Relaxed point defects in ScPO4 (I41/amd)

Each is one defect in a periodic cell, named by the atoms that it adds and removes. Nearby atoms may have rearranged, and its site needn't be the most stable one. Unless it was free, the lattice is the bulk crystal's, which may come from another functional.

One interstitial B atom (BO168P42Sc42, charge +2, atomic moments summing to 0.8 μB), relaxed in r2SCAN:
253
Lattice="0 13.1808 5.7934 13.1808 6.5904 0 3.2952 3.2952 -14.4835" pbc="T T T"
P 6.458 5.019 -13.796
O 3.614 3.486 -13.661
Sc 9.871 8.242 -13.749
O 3.368 6.06 -13.262
O 13.201 10.342 -12.769
O 6.571 6.089 -12.735
Sc 13.151 8.245 -12.317
Sc 6.592 8.277 -12.29
P 9.891 11.538 -12.306
P 3.458 5.141 -12.07
O 4.478 8.212 -11.79
O 8.696 8.248 -11.828
O 11.067 8.23 -11.83
O 15.294 14.824 -11.834
O 8.705 11.535 -11.333
O 11.079 11.541 -11.332
O 15.357 11.539 -11.3
O 4.562 5.388 -11.04
P 9.882 8.236 -10.854
Sc 6.599 11.547 -10.872
P 3.277 8.257 -10.836
Sc 13.167 11.539 -10.847
Sc 6.66 5.034 -10.694
O 6.649 7.087 -10.354
O 6.587 9.448 -10.372
O 13.206 9.43 -10.386
O 6.624 13.642 -10.4
O 13.195 13.644 -10.376
O 13.188 16.016 -10.381
O 3.228 2.95 -9.854
O 9.868 7.043 -9.891
O 9.894 9.421 -9.881
O 3.294 9.453 -9.884
O 9.866 13.643 -9.884
O 9.88 16.01 -9.883
O 3.206 7.11 -9.815
P 13.203 8.236 -9.421
P 6.602 8.275 -9.383
Sc 3.301 11.493 -9.443
Sc 9.887 11.531 -9.407
P 6.56 14.813 -9.418
P 13.188 14.833 -9.406
Sc 9.9 18.109 -9.395
Sc 3.281 5.03 -9.251
O 7.8 4.962 -8.878
O 5.404 11.541 -8.934
O 7.779 11.534 -8.931
O 11.996 11.537 -8.932
O 14.366 11.553 -8.923
O 12.001 18.129 -8.936
O 14.38 18.142 -8.937
O 5.432 4.928 -8.837
O 7.71 17.939 -8.795
O 12.018 8.231 -8.45
O 14.403 8.22 -8.462
O 14.322 21.402 -8.473
O 5.402 8.24 -8.433
O 7.782 8.276 -8.411
O 5.378 14.702 -8.442
O 11.997 14.826 -8.44
O 14.362 14.849 -8.418
O 7.744 14.883 -8.424
Sc 3.169 14.665 -8.203
Sc 9.894 8.241 -7.957
P 6.592 11.514 -7.967
P 13.176 11.539 -7.951
Sc 9.919 14.821 -7.98
P 13.189 18.131 -7.967
P 6.624 4.944 -7.88
Sc 3.289 8.271 -7.929
O 9.891 6.127 -7.498
O 9.891 10.349 -7.487
O 3.294 10.363 -7.49
O 3.345 12.738 -7.464
O 9.882 12.723 -7.482
O 9.919 16.92 -7.489
O 9.848 19.294 -7.488
O 3.293 3.778 -7.436
O 3.295 6.151 -7.419
O 6.585 10.34 -6.986
O 13.191 10.345 -6.992
O 6.601 12.699 -6.977
O 13.179 12.721 -6.978
O 5.982 16.938 -7.048
O 13.187 16.949 -6.989
O 13.19 19.32 -6.995
O 6.615 6.139 -6.932
B 4.552 16.588 -6.88
P 3.298 4.955 -6.45
Sc 6.601 8.242 -6.488
Sc 13.182 8.234 -6.531
P 3.314 11.536 -6.508
P 9.889 11.533 -6.512
Sc 6.719 14.705 -6.516
Sc 13.193 14.83 -6.507
P 9.876 18.107 -6.519
O 4.517 15.354 -6.062
O 15.334 21.524 -6.116
O 8.705 8.239 -6.039
O 11.078 8.239 -6.046
O 2.117 8.256 -6.023
O 4.49 8.254 -6.023
O 8.727 14.828 -6.045
O 11.09 14.821 -6.04
O 8.662 18.056 -5.574
O 4.492 4.948 -5.5
O 2.108 4.951 -5.496
O 4.502 11.517 -5.543
O 8.7 11.534 -5.541
O 11.074 11.532 -5.54
O 11.052 18.137 -5.538
O 15.308 18.152 -5.541
P 3.304 8.25 -5.051
P 9.893 8.236 -5.069
Sc 13.176 11.531 -5.056
P 9.917 14.823 -5.06
P 3.251 15.004 -5.077
Sc 13.185 18.123 -5.079
Sc 6.6 4.945 -5.017
Sc 6.608 11.508 -5.047
O 6.599 7.055 -4.567
O 6.604 9.426 -4.574
O 13.182 9.415 -4.617
O 13.191 13.637 -4.588
O 6.551 13.684 -4.614
O 13.187 16.014 -4.589
O 6.648 16.055 -4.62
O 13.212 20.242 -4.616
O 3.457 13.752 -4.26
O 3.3 2.83 -4.094
O 9.891 7.047 -4.101
O 3.302 7.064 -4.079
O 3.303 9.44 -4.083
O 9.888 9.421 -4.095
O 9.892 13.635 -4.096
O 9.901 16.011 -4.098
P 13.172 8.223 -3.657
Sc 3.298 4.952 -3.586
P 6.597 8.241 -3.598
Sc 3.316 11.538 -3.638
Sc 9.894 11.524 -3.613
P 13.189 14.825 -3.618
P 6.601 14.875 -3.628
Sc 9.919 18.118 -3.608
O 12.011 18.128 -3.166
O 14.387 18.139 -3.167
O 1.19 4.912 -3.122
O 5.399 4.949 -3.125
O 7.768 4.934 -3.126
O 11.997 11.519 -3.142
O 5.417 11.552 -3.149
O 7.784 11.552 -3.143
O 1.178 1.63 -2.683
O 11.989 8.237 -2.678
O 7.783 14.832 -2.66
O 5.409 14.909 -2.665
O 5.41 8.247 -2.631
O 7.784 8.242 -2.626
O 12 14.82 -2.647
O 14.373 14.824 -2.645
P 6.581 4.939 -2.151
Sc 3.3 8.25 -2.165
Sc 9.882 8.235 -2.178
P 6.599 11.548 -2.167
P 13.177 11.514 -2.163
Sc 9.895 14.817 -2.167
Sc 3.317 14.856 -2.153
P 13.2 18.126 -2.197
O 3.342 3.749 -1.683
O 3.286 6.127 -1.675
O 9.871 6.124 -1.719
O 9.895 10.336 -1.687
O 3.314 10.371 -1.72
O 3.318 12.746 -1.749
O 9.891 12.709 -1.692
O 9.884 16.933 -1.708
O 6.568 3.747 -1.184
O 6.584 6.127 -1.182
O 13.159 10.33 -1.183
O 6.597 10.361 -1.197
O 6.594 12.738 -1.201
O 13.182 12.702 -1.193
O 13.199 16.934 -1.231
O 13.192 19.31 -1.225
O 6.639 16.934 -1.133
Sc 13.157 8.212 -0.811
P 3.311 11.562 -0.757
P 3.298 4.937 -0.71
Sc 6.601 8.244 -0.712
P 9.89 11.524 -0.717
Sc 6.605 14.829 -0.701
Sc 13.183 14.815 -0.735
P 9.888 18.12 -0.735
O 2.066 1.844 -0.346
O 2.115 8.247 -0.255
O 2.118 14.825 -0.255
O 4.488 14.831 -0.252
O 8.696 14.817 -0.251
O 4.489 8.246 -0.249
O 8.731 8.239 -0.235
O 11.114 8.198 -0.224
O 11.069 14.816 -0.249
O 8.672 4.941 0.236
O 2.121 11.568 0.206
O 4.49 11.567 0.226
O 8.708 18.122 0.248
O 11.08 18.114 0.219
O 2.109 4.913 0.265
O 4.472 4.935 0.278
O 8.703 11.524 0.256
O 11.076 11.524 0.258
P 3.3 8.247 0.716
P 9.916 8.229 0.737
Sc 6.595 11.537 0.726
Sc 13.178 11.546 0.721
P 3.3 14.83 0.72
P 9.882 14.816 0.723
Sc 13.181 18.1 0.655
O 6.6 7.057 1.207
O 6.594 9.43 1.204
O 6.573 13.64 1.221
O 13.201 13.616 1.188
O 6.57 16.009 1.237
O 13.186 15.984 1.167
O 13.173 20.214 1.174
O 3.296 7.061 1.694
O 3.301 9.434 1.687
O 9.93 9.414 1.712
O 3.301 13.642 1.694
O 9.875 13.631 1.696
O 9.873 16.003 1.692
Sc 3.296 11.53 2.142
Sc 9.873 18.114 2.139
Sc 9.879 11.53 2.179
P 6.576 14.819 2.201
P 13.186 14.809 2.152
O 11.972 18.039 2.534
O 1.184 11.462 2.566
O 5.393 11.546 2.651
O 7.771 11.527 2.655
O 1.191 8.225 3.129
O 11.996 14.796 3.119
O 5.391 14.813 3.189
O 7.765 14.815 3.169
P 13.154 18.06 3.491
P 6.581 11.532 3.622
Sc 3.285 14.823 3.579
Sc 9.885 14.821 3.611
O 3.2 12.719 4.116
O 9.86 16.928 4.075
O 13.113 19.249 4.434
O 13.139 16.873 4.482
P 9.836 18.116 5.036

One interstitial Be atom (BeO64P16Sc16, charge +2), loosely relaxed in r2SCAN:
97
Lattice="6.5904 -6.5904 5.7934 6.5904 6.5904 5.7934 -6.5904 -6.5904 5.7934" pbc="T T T"
Be 1.503 0.143 2.171
O -1.142 -1.642 2.603
O 1.237 -1.366 2.674
P -0.018 -1.593 3.631
Sc 3.389 1.712 3.708
O 3.308 -2.828 4.089
O 3.335 -0.444 4.065
O 0.091 -2.814 4.52
O -0.082 -0.429 4.612
Sc 0.017 -4.961 5.067
P 3.307 -1.625 5.057
O -4.515 -4.861 5.522
O 2.126 -4.947 5.534
O 2.119 1.647 5.535
O -2.13 -5.035 5.614
O 4.51 -4.971 5.576
O 4.495 1.671 5.564
O 2.11 -1.611 6.013
O 4.487 -1.632 6.034
Sc 6.526 4.848 6.428
P -3.351 -4.926 6.504
P 3.298 -4.946 6.524
Sc 0.007 -1.651 6.527
Sc 6.591 -1.599 6.511
P 3.293 1.652 6.53
O 0.029 -6.137 6.982
O 6.727 -6.121 7.043
O -0.009 -3.762 6.97
O 6.553 -3.719 6.993
O 6.571 0.477 6.99
O 6.628 2.849 7.024
O -3.579 -6.18 7.46
O 3.289 -6.127 7.504
O -3.302 -3.802 7.532
O 3.286 -3.751 7.482
O 3.298 0.464 7.496
O 3.29 2.839 7.494
P 0 -4.947 7.945
Sc -3.145 -8.391 7.964
Sc 3.293 -8.237 7.975
P 6.504 -4.858 7.964
Sc 3.296 -1.649 7.965
P 6.593 1.646 7.982
O -1.145 -8.23 8.428
O 1.214 -8.243 8.444
O 1.182 -1.652 8.432
O -1.192 -1.645 8.433
O 5.397 -1.641 8.446
O 7.773 -1.644 8.425
O 7.767 -5.079 8.885
O -1.202 -4.981 8.904
O 1.168 -4.926 8.938
O 5.364 -4.907 8.934
O 7.783 1.616 8.945
O 5.409 1.656 8.957
P 0.035 -8.235 9.415
Sc 3.245 -4.944 9.417
P 6.592 -1.653 9.405
P -0.005 -1.647 9.397
Sc 3.298 1.64 9.401
Sc 9.879 1.619 9.427
O 3.337 -9.44 9.882
O 3.321 -7.064 9.894
O 3.278 -2.841 9.895
O 9.881 -2.828 9.892
O 3.259 -0.463 9.915
O 9.883 -0.461 9.886
O 0.003 -9.419 10.383
O 0.021 -7.044 10.38
O 6.617 -2.865 10.351
O -0.025 -2.849 10.364
O -0.001 -0.473 10.393
O 6.593 -0.48 10.394
Sc -0.012 -11.507 10.791
P 3.313 -8.257 10.861
Sc 0.015 -4.959 10.862
Sc 6.562 -4.932 10.929
P 3.272 -1.661 10.87
P 9.874 -1.637 10.861
O 2.1 -4.966 11.342
O 4.474 -4.947 11.339
O 2.12 -8.265 11.827
O 4.496 -8.28 11.839
O 4.474 -1.662 11.839
O 8.698 -1.646 11.835
O 11.065 -1.644 11.83
O 2.091 -1.688 11.863
P 3.29 -4.98 12.307
Sc 6.617 -1.643 12.293
O 6.586 -6.126 12.788
O 6.583 -3.754 12.785
O 3.299 -6.16 13.277
O 3.285 -3.799 13.293
Sc 3.292 -8.237 13.747
P 6.587 -4.941 13.758
O 5.399 -4.936 14.73
O 7.772 -4.94 14.727

One interstitial Be atom (BeO64P16Sc16), loosely relaxed in r2SCAN:
97
Lattice="6.5904 -6.5904 5.7934 6.5904 6.5904 5.7934 -6.5904 -6.5904 5.7934" pbc="T T T"
Be 0.042 -0.11 2.033
O 1.135 -1.357 2.632
O -1.152 -1.355 2.656
P -0.006 -1.563 3.672
Sc 3.287 1.675 3.657
O 3.247 -2.812 4.06
O 3.336 -0.443 4.094
O 0.003 -2.814 4.51
O 0.014 -0.412 4.677
Sc -0.003 -4.968 5.068
P 3.304 -1.638 5.051
O -4.484 -4.914 5.534
O 4.469 -4.889 5.523
O -2.119 -4.985 5.565
O 2.108 -4.973 5.565
O 2.129 1.629 5.626
O 4.505 1.648 5.56
O 4.488 -1.682 6.028
O 2.114 -1.628 6.004
Sc 6.581 4.724 6.13
O 6.518 -6.558 6.405
P -3.319 -4.941 6.524
P 3.312 -4.938 6.52
Sc 0.002 -1.664 6.466
Sc 6.591 -1.739 6.539
P 3.333 1.636 6.556
O -0.008 -3.819 6.946
O 0.001 -6.178 6.97
O 6.599 -3.853 7.038
O 6.59 0.42 7.015
O 6.588 2.807 7.007
O -3.398 -6.119 7.509
O 3.385 -6.124 7.494
O -3.284 -3.753 7.485
O 3.287 -3.758 7.494
O 3.352 0.444 7.519
O 3.336 2.826 7.525
P -0.001 -4.993 7.941
Sc 3.313 -1.668 7.948
Sc -3.283 -8.227 7.956
Sc 3.28 -8.229 7.958
P 6.589 1.617 7.975
P 6.622 -4.807 8.267
O -1.199 -1.823 8.274
O 1.206 -1.848 8.268
O -1.19 -8.265 8.459
O 1.185 -8.27 8.455
O 5.407 -1.669 8.467
O 7.771 -1.67 8.478
O -1.191 -5.02 8.906
O 1.191 -5.013 8.903
O 5.404 1.64 8.95
O 7.774 1.642 8.948
O 5.376 -4.575 9.183
O 7.827 -4.512 9.21
P 0.006 -1.807 9.204
P -0.001 -8.294 9.432
Sc 3.314 -4.921 9.444
P 6.585 -1.623 9.45
Sc 3.293 1.639 9.436
Sc 9.883 1.643 9.432
O 3.335 -9.406 9.863
O 3.24 -7.036 9.886
O 3.293 -2.838 9.889
O 9.9 -2.833 9.876
O 3.252 -0.475 9.887
O 9.929 -0.47 9.897
O 0.028 -0.59 10.06
O -0.006 -2.992 10.192
O -0.002 -9.473 10.402
O 0.003 -7.108 10.407
O 6.586 -0.404 10.369
O 6.569 -2.731 10.513
P 3.284 -8.228 10.847
Sc 0.002 -5.065 10.843
Sc -0.008 -11.654 10.884
P 3.289 -1.658 10.859
P 9.886 -1.662 10.857
Sc 6.59 -4.843 11.005
O 4.461 -4.968 11.413
O 2.086 -4.942 11.352
O 2.103 -8.272 11.829
O 4.48 -8.209 11.793
O 2.107 -1.724 11.826
O 11.06 -1.744 11.831
O 4.467 -1.612 11.846
O 8.702 -1.627 11.836
P 3.258 -4.954 12.346
Sc 6.586 -1.637 12.338
O 6.594 -6.154 12.844
O 6.583 -3.763 12.85
O 3.236 -6.144 13.312
O 3.257 -3.76 13.31
Sc 3.28 -8.255 13.742
P 6.59 -4.969 13.809
O 5.391 -4.963 14.755
O 7.79 -4.951 14.752

One interstitial Be atom (BeO64P16Sc16, charge -2), loosely relaxed in r2SCAN:
97
Lattice="6.5904 -6.5904 5.7934 6.5904 6.5904 5.7934 -6.5904 -6.5904 5.7934" pbc="T T T"
O 0.192 0.064 0.886
O -1.508 -1.588 1.908
O 1.399 -1.739 2.806
Sc 3.166 1.633 3.605
P 0.202 -1.291 3.697
O 3.47 -2.879 4.134
O 3.358 -0.477 4.157
O -0.1 -2.628 4.563
O 0.463 -0.323 4.925
Sc -0.009 -4.805 5.031
P 3.377 -1.692 5.089
O -2.102 -4.979 5.545
O -4.463 -4.938 5.527
O 4.484 1.659 5.54
O 4.457 -5.088 5.564
O 2.095 -4.923 5.564
O 2.122 1.7 5.579
O 2.202 -1.796 6.051
O 4.543 -1.638 6.096
Sc 6.582 4.762 6.256
P -3.298 -4.968 6.51
P 3.282 -4.977 6.538
Sc 0.045 -1.626 6.476
P 3.313 1.644 6.528
Sc 6.591 -1.75 6.551
O 6.62 2.764 6.935
O -0.017 -6.139 6.966
O 6.462 -3.873 7.041
O -0.018 -3.78 6.971
O 6.59 0.411 7.034
O -3.317 -6.145 7.49
O 3.245 -6.13 7.541
O -3.303 -3.777 7.462
O 3.347 -3.78 7.491
O 3.3 0.437 7.476
O 3.306 2.804 7.519
Be 5.821 -6.82 7.91
P -0.024 -4.967 7.949
Sc -3.292 -8.264 7.972
Sc 3.226 -8.284 8.003
Sc 3.319 -1.68 7.959
P 6.594 1.633 7.958
P 6.257 -4.874 8.247
O 1.219 -1.754 8.279
O -1.188 -1.756 8.384
O 7.743 -1.653 8.385
O -1.202 -8.227 8.453
O 1.145 -8.245 8.474
O 5.401 -1.649 8.545
O -1.215 -4.972 8.915
O 1.17 -5.005 8.91
O 5.4 1.676 8.922
O 7.767 1.708 8.946
O 7.642 -4.886 9.029
P 0.052 -1.747 9.276
P -0.036 -8.271 9.448
O 5.313 -4.285 9.351
Sc 3.287 1.637 9.418
Sc 9.885 1.623 9.437
Sc 3.292 -4.911 9.466
P 6.636 -1.585 9.45
O 9.642 -2.876 9.749
O 9.714 -0.479 9.78
O 3.346 -9.433 9.91
O 3.334 -7.052 9.89
O 3.222 -2.828 9.874
O 3.272 -0.465 9.892
O 0.152 -0.53 10.15
O 0.159 -2.957 10.214
O -0.029 -9.455 10.415
O -0.02 -7.081 10.417
O 6.653 -0.354 10.358
O 6.789 -2.687 10.511
P 9.882 -1.695 10.709
Sc -0.016 -5.009 10.84
P 3.325 -8.235 10.861
P 3.308 -1.66 10.858
Sc 0.023 -11.73 10.998
Sc 6.612 -4.839 11.006
O 11.275 -1.781 11.179
O 2.103 -4.959 11.343
O 4.473 -5.02 11.432
O 2.112 -8.257 11.804
O 4.537 -1.662 11.774
O 4.485 -8.187 11.85
O 2.167 -1.719 11.859
O 8.865 -1.646 11.863
P 3.267 -4.973 12.349
Sc 6.633 -1.596 12.331
O 6.576 -6.106 12.912
O 6.568 -3.722 12.876
O 3.211 -6.153 13.313
O 3.294 -3.783 13.309
Sc 3.267 -8.261 13.712
P 6.579 -4.918 13.855
O 5.389 -4.941 14.812
O 7.79 -4.884 14.784

One interstitial Be atom (BeO64P16Sc16, charge -1, atomic moments summing to 0.8 μB), loosely relaxed in r2SCAN:
97
Lattice="6.5904 -6.5904 5.7934 6.5904 6.5904 5.7934 -6.5904 -6.5904 5.7934" pbc="T T T"
Be 0.043 -0.108 2.033
O 1.134 -1.351 2.635
O -1.15 -1.351 2.657
P -0.006 -1.559 3.672
Sc 3.288 1.672 3.653
O 3.246 -2.816 4.07
O 3.335 -0.439 4.102
O 0.004 -2.81 4.508
O 0.011 -0.408 4.677
Sc -0.003 -4.963 5.071
P 3.302 -1.638 5.052
O -4.485 -4.913 5.531
O 4.472 -4.889 5.521
O -2.124 -4.982 5.564
O 2.114 -4.97 5.563
O 2.127 1.627 5.624
O 4.5 1.647 5.559
O 4.486 -1.683 6.026
O 2.11 -1.627 6.002
Sc 6.581 4.722 6.134
O 6.524 -6.557 6.405
P -3.322 -4.939 6.524
P 3.315 -4.935 6.52
Sc 0.001 -1.669 6.465
Sc 6.591 -1.736 6.541
P 3.331 1.633 6.555
O -0.008 -3.821 6.95
O 0 -6.18 6.973
O 6.598 -3.861 7.039
O 6.59 0.422 7.02
O 6.588 2.811 7.012
O -3.403 -6.113 7.506
O 3.39 -6.117 7.492
O -3.289 -3.751 7.484
O 3.291 -3.755 7.491
O 3.351 0.442 7.517
O 3.332 2.818 7.524
P -0.001 -4.996 7.941
Sc 3.315 -1.668 7.945
Sc -3.287 -8.227 7.956
Sc 3.285 -8.229 7.957
P 6.589 1.619 7.976
P 6.619 -4.808 8.269
O -1.199 -1.824 8.277
O 1.206 -1.847 8.271
O -1.187 -8.272 8.463
O 1.183 -8.275 8.459
O 5.407 -1.67 8.475
O 7.771 -1.67 8.485
O -1.191 -5.019 8.905
O 1.191 -5.013 8.901
O 5.405 1.642 8.949
O 7.775 1.643 8.948
O 5.375 -4.571 9.183
O 7.826 -4.512 9.208
P 0.007 -1.805 9.202
P -0.001 -8.298 9.433
Sc 3.311 -4.924 9.441
Sc 3.295 1.642 9.431
Sc 9.881 1.646 9.427
P 6.585 -1.622 9.454
O 3.336 -9.411 9.872
O 3.243 -7.032 9.895
O 3.292 -2.839 9.887
O 9.899 -2.834 9.876
O 3.251 -0.472 9.889
O 9.929 -0.467 9.898
O 0.027 -0.586 10.057
O -0.005 -2.986 10.193
O -0.002 -9.477 10.404
O 0.002 -7.112 10.408
O 6.586 -0.403 10.371
O 6.57 -2.73 10.516
P 3.285 -8.229 10.848
Sc 0.002 -5.065 10.845
Sc -0.007 -11.648 10.886
P 3.289 -1.659 10.856
P 9.885 -1.662 10.854
Sc 6.59 -4.844 11.005
O 4.462 -4.968 11.41
O 2.09 -4.943 11.351
O 2.104 -8.273 11.827
O 4.483 -8.21 11.791
O 2.101 -1.726 11.813
O 11.066 -1.744 11.818
O 4.469 -1.614 11.834
O 8.7 -1.629 11.825
P 3.26 -4.957 12.346
Sc 6.586 -1.638 12.347
O 6.594 -6.157 12.847
O 6.584 -3.766 12.852
O 3.239 -6.147 13.31
O 3.262 -3.769 13.31
Sc 3.277 -8.254 13.739
P 6.59 -4.97 13.809
O 5.393 -4.964 14.756
O 7.789 -4.953 14.753

One interstitial Be atom (BeO64P16Sc16, charge +1, atomic moments summing to 0.8 μB), loosely relaxed in r2SCAN:
97
Lattice="6.5904 -6.5904 5.7934 6.5904 6.5904 5.7934 -6.5904 -6.5904 5.7934" pbc="T T T"
O -1.137 -1.608 2.616
O 1.264 -1.45 2.597
P 0.043 -1.574 3.588
Sc 3.306 1.681 3.669
O 3.347 -0.468 4.101
O 3.332 -2.859 4.156
O 0.121 -2.789 4.505
O 0.014 -0.411 4.574
Sc 0.028 -4.926 5.063
P 3.322 -1.638 5.095
O 2.132 -4.926 5.545
O -4.484 -4.846 5.503
O 4.489 1.674 5.547
O -2.102 -4.96 5.59
O 4.513 -4.98 5.591
O 2.116 1.647 5.559
O 2.125 -1.614 6.049
O 4.501 -1.636 6.067
Sc 6.396 4.794 6.415
P -3.318 -4.863 6.488
P 3.304 -4.934 6.535
Sc 0.013 -1.629 6.504
Sc 6.597 -1.631 6.528
P 3.305 1.661 6.526
O 0.025 -6.114 6.97
O 6.834 -6.109 7.034
O 0 -3.739 6.978
O 6.573 -3.74 6.976
O 6.571 0.446 7.004
O 6.613 2.81 7.001
Be -4.941 -6.869 7.23
O -3.538 -6.111 7.446
O 3.268 -6.115 7.51
O -3.279 -3.74 7.504
O 3.296 -3.741 7.504
O 3.318 0.477 7.497
O 3.304 2.854 7.487
P -0.009 -4.933 7.946
Sc 3.297 -8.214 7.971
P 6.613 -4.862 7.993
Sc 3.284 -1.631 7.977
P 6.595 1.627 7.976
Sc -3.102 -8.386 8.073
O 7.751 -1.651 8.445
O -1.204 -1.635 8.413
O 1.171 -1.611 8.436
O -1.099 -8.216 8.451
O 1.248 -8.222 8.455
O 5.372 -1.654 8.457
O -1.217 -4.978 8.89
O 5.397 -4.962 8.891
O 1.163 -4.925 8.937
O 7.787 1.617 8.936
O 7.779 -4.839 8.978
O 5.415 1.666 8.954
P 0.077 -8.225 9.43
Sc 3.268 -4.927 9.419
P -0.027 -1.636 9.389
P 6.562 -1.638 9.418
Sc 9.881 1.626 9.425
Sc 3.306 1.679 9.384
O 3.336 -9.412 9.879
O 3.319 -7.038 9.894
O 9.844 -2.822 9.884
O 9.842 -0.454 9.873
O 3.29 -0.411 9.905
O 3.176 -2.788 9.975
O -0.038 -2.857 10.328
O 0.044 -9.413 10.39
O 0.045 -7.045 10.402
O 6.546 -2.82 10.397
O -0.056 -0.468 10.383
O 6.566 -0.448 10.382
Sc -0.013 -11.5 10.811
P 9.809 -1.634 10.845
P 3.323 -8.229 10.857
Sc 0.005 -4.964 10.85
Sc 6.58 -4.912 10.889
P 3.255 -1.573 10.892
O 2.099 -4.971 11.339
O 4.472 -4.923 11.321
O 2.136 -8.242 11.832
O 4.516 -8.245 11.817
O 8.636 -1.633 11.818
O 10.984 -1.626 11.825
O 4.431 -1.608 11.869
O 2.03 -1.444 11.876
P 3.292 -4.962 12.299
Sc 6.588 -1.624 12.304
O 6.569 -6.112 12.776
O 6.584 -3.737 12.788
O 3.315 -6.144 13.27
O 3.273 -3.779 13.274
Sc 3.289 -8.221 13.747
P 6.581 -4.93 13.75
O 5.397 -4.918 14.728
O 7.771 -4.946 14.716

One interstitial Fe atom (FeO64P16Sc16, charge +2, atomic moments summing to 3.9 μB), loosely relaxed in r2SCAN:
97
Lattice="6.5904 -6.5904 5.7934 6.5904 6.5904 5.7934 -6.5904 -6.5904 5.7934" pbc="T T T"
Fe 1.646 0.058 1.456
O -1.196 -1.705 2.649
O 1.187 -1.567 2.631
P -0.02 -1.638 3.627
Sc 3.39 1.684 3.682
O 3.3 -2.842 4.116
O 3.308 -0.467 4.067
O 0.059 -2.827 4.574
O -0.041 -0.437 4.572
Sc 0.033 -4.945 5.059
P 3.293 -1.633 5.074
O 4.444 -4.922 5.52
O -2.075 -4.829 5.476
O 2.11 1.634 5.504
O 2.09 -4.953 5.559
O 4.484 1.662 5.56
O -4.478 -5.075 5.766
O 2.104 -1.622 6.036
O 4.48 -1.626 6.041
P -3.141 -4.868 6.537
P 3.278 -4.935 6.525
Sc 0 -1.648 6.528
Sc 6.588 -1.618 6.527
P 3.275 1.647 6.51
Sc 6.416 4.791 6.461
O -0.025 -6.12 6.998
O 6.299 -6.111 7.005
O 0.006 -3.747 7.004
O 6.491 -3.725 6.97
O 6.584 0.448 6.989
O 6.616 2.809 6.99
O -3.006 -6.11 7.49
O 3.316 -6.12 7.497
O -3.199 -3.726 7.525
O 3.286 -3.747 7.491
O 3.273 0.465 7.486
O 3.255 2.833 7.482
Sc -3.124 -8.391 8.033
Sc 3.273 -8.229 7.981
P 0.014 -4.935 7.97
P 6.432 -4.868 7.957
Sc 3.292 -1.648 7.965
P 6.591 1.623 7.966
O 1.214 -8.22 8.446
O 7.767 -1.647 8.435
O -1.136 -8.271 8.453
O 5.389 -1.665 8.462
O -1.188 -1.627 8.453
O 1.188 -1.621 8.458
O 7.769 -5.075 8.729
O 1.202 -4.952 8.936
O 5.398 1.648 8.92
O 7.773 1.621 8.94
O -1.153 -4.921 8.975
O 5.367 -4.829 9.018
P 0.047 -8.24 9.428
Sc 3.258 -4.945 9.436
P 6.588 -1.657 9.417
P -0.002 -1.633 9.419
Sc 9.858 1.623 9.427
Sc 3.314 1.653 9.364
O 3.248 -9.445 9.908
O 3.309 -7.063 9.893
O 3.231 -2.827 9.92
O 9.841 -2.835 9.891
O 9.868 -0.462 9.899
O 3.333 -0.437 9.922
O 0.04 -9.425 10.397
O 0.015 -7.053 10.389
O 6.635 -2.855 10.38
O -0.008 -2.841 10.378
O -0.016 -0.467 10.427
O 6.574 -0.473 10.395
Sc -0.099 -11.497 10.813
P 3.295 -8.247 10.871
Sc 0.024 -4.967 10.861
Sc 6.568 -4.938 10.924
P 3.312 -1.638 10.867
P 9.835 -1.65 10.859
O 2.11 -4.97 11.349
O 4.483 -4.942 11.368
O 4.494 -8.255 11.827
O 4.488 -1.705 11.845
O 11.018 -1.681 11.835
O 8.668 -1.629 11.843
O 2.115 -8.238 11.853
O 2.104 -1.567 11.863
P 3.292 -4.968 12.323
Sc 6.609 -1.639 12.307
O 6.609 -6.125 12.801
O 6.627 -3.757 12.806
O 3.298 -6.144 13.299
O 3.266 -3.782 13.298
Sc 3.294 -8.209 13.761
P 6.606 -4.943 13.777
O 5.398 -4.929 14.728
O 7.771 -4.956 14.784
